Relaxed structures: K4SnTe4

The amount of As in K4SnTe4 was varied, by putting it in place of one Te atom in cells of 36, 18 and 9 atoms. In each cell the atoms and the lattice relaxed.

As substituting for Te in K4SnTe4 (P-43m), 6.25% As, spin-polarized, relaxed in PBEsol (VASP):
{"group": "R3m", "cell": {"a": 20.12, "c": 12.36}, "sites": [["As", "3a", 0, 0, 0.7169], ["K", "3a", 0, 0, 0.2286], ["K", "9b", 0.0013, 0.5006, 0.2228], ["K", "9b", 0.0728, 0.1456, 0.9228], ["K", "9b", 0.1865, 0.0932, 0.588], ["K", "18c", 0.0177, 0.2585, 0.2607], ["Sn", "3a", 0, 0, 0.5094], ["Sn", "9b", 0.0011, 0.5006, 0.4997], ["Te", "9b", 0.0028, 0.5014, 0.7226], ["Te", "9b", 0.0744, 0.1488, 0.4268], ["Te", "9b", 0.1851, 0.0926, 0.0929], ["Te", "18c", 0.0168, 0.2569, 0.759]]}

As substituting for Te in K4SnTe4 (P-43m), 12.5% As, spin-polarized, relaxed in PBEsol (VASP):
18
Lattice="7.1328 0.0586 7.1328 0.0586 7.1328 7.1328 -7.0742 0 7.0742" pbc="T T T"
Te -1.931 1.956 5.143
K 1.624 1.624 5.578
K -1.496 1.624 8.698
K 5.602 1.629 8.703
K 1.629 5.602 8.703
As -5.037 2.037 9.111
Te 2.028 2.028 9.102
Te -1.911 5.163 9.055
Sn -3.553 3.521 10.595
Sn 3.614 3.614 10.688
Te -1.911 1.981 12.237
Te -5.093 5.163 12.237
Te 2.014 5.202 12.276
K -1.557 5.517 12.591
K 1.629 1.629 12.676
K 5.596 5.596 12.67
K 1.682 5.637 15.83
Te -1.872 5.202 16.163

As substituting for Te in K4SnTe4 (P-43m), 25% As, spin-polarized, relaxed in PBEsol (VASP):
9
Lattice="7.0616 0.0488 0.0488 0.0488 7.0616 0.0488 0.0488 0.0488 7.0616" pbc="T T T"
K 5.608 1.625 1.625
K 1.625 5.608 1.625
As 2.035 2.035 2.035
Te 5.157 5.157 1.978
Sn 3.514 3.514 3.514
Te 5.157 1.978 5.157
Te 1.978 5.157 5.157
K 5.517 5.517 5.517
K 1.625 1.625 5.608
